Relaxed crystal structures

Pr2Fe2Si2C (C2/m), relaxed in r2SCAN:
{"group": "C2/m", "cell": {"a": 11.096, "b": 4.061, "c": 7.111, "beta": 129.77}, "sites": [["Pr", "4i", 0.4426, 0, 0.7022], ["Fe", "4i", 0.1938, 0, 0.0906], ["Si", "4i", 0.1778, 0, 0.7433], ["C", "2a", 0, 0, 0]]}

Sr2Fe2Si2C (C2/m), relaxed in r2SCAN:
{"group": "C2/m", "cell": {"a": 11.116, "b": 4.065, "c": 7.305, "beta": 127.08}, "sites": [["Sr", "4i", 0.4416, 0, 0.6931], ["Fe", "4i", 0.1855, 0, 0.0775], ["Si", "4i", 0.2001, 0, 0.7766], ["C", "2a", 0, 0, 0]]}

Er2Fe2Ge2C (C2/m), relaxed in r2SCAN:
{"group": "C2/m", "cell": {"a": 10.687, "b": 3.879, "c": 6.851, "beta": 127.37}, "sites": [["Er", "4i", 0.4406, 0, 0.7134], ["Fe", "4i", 0.1972, 0, 0.0835], ["Ge", "4i", 0.1548, 0, 0.6882], ["C", "2a", 0, 0, 0]]}

Sr2Fe2Ge2N (C2/m), relaxed in r2SCAN:
{"group": "C2/m", "cell": {"a": 11.387, "b": 4.14, "c": 7.294, "beta": 127.18}, "sites": [["Sr", "4i", 0.4434, 0, 0.7068], ["Fe", "4i", 0.1846, 0, 0.0787], ["Ge", "4i", 0.177, 0, 0.7368], ["N", "2a", 0, 0, 0]]}

Gd2Fe2CP2 (C2/m), relaxed in r2SCAN:
{"group": "C2/m", "cell": {"a": 10.678, "b": 3.778, "c": 6.637, "beta": 124.75}, "sites": [["Gd", "4i", 0.443, 0, 0.6966], ["Fe", "4i", 0.1926, 0, 0.0793], ["C", "2a", 0, 0, 0], ["P", "4i", 0.1831, 0, 0.7266]]}

SrFe2Si2 (I4/mmm), relaxed in r2SCAN:
{"group": "I4/mmm", "cell": {"a": 4.017, "c": 10.706}, "sites": [["Sr", "2a", 0, 0, 0], ["Fe", "4d", 0, 0.5, 0.25], ["Si", "4e", 0, 0, 0.3712]]}

Sr2Fe2Sn2N (C2/m), relaxed in r2SCAN:
{"group": "C2/m", "cell": {"a": 12.065, "b": 4.399, "c": 7.686, "beta": 129.79}, "sites": [["Sr", "4i", 0.4461, 0, 0.7217], ["Fe", "4i", 0.1794, 0, 0.0907], ["Sn", "4i", 0.1646, 0, 0.7202], ["N", "2a", 0, 0, 0]]}
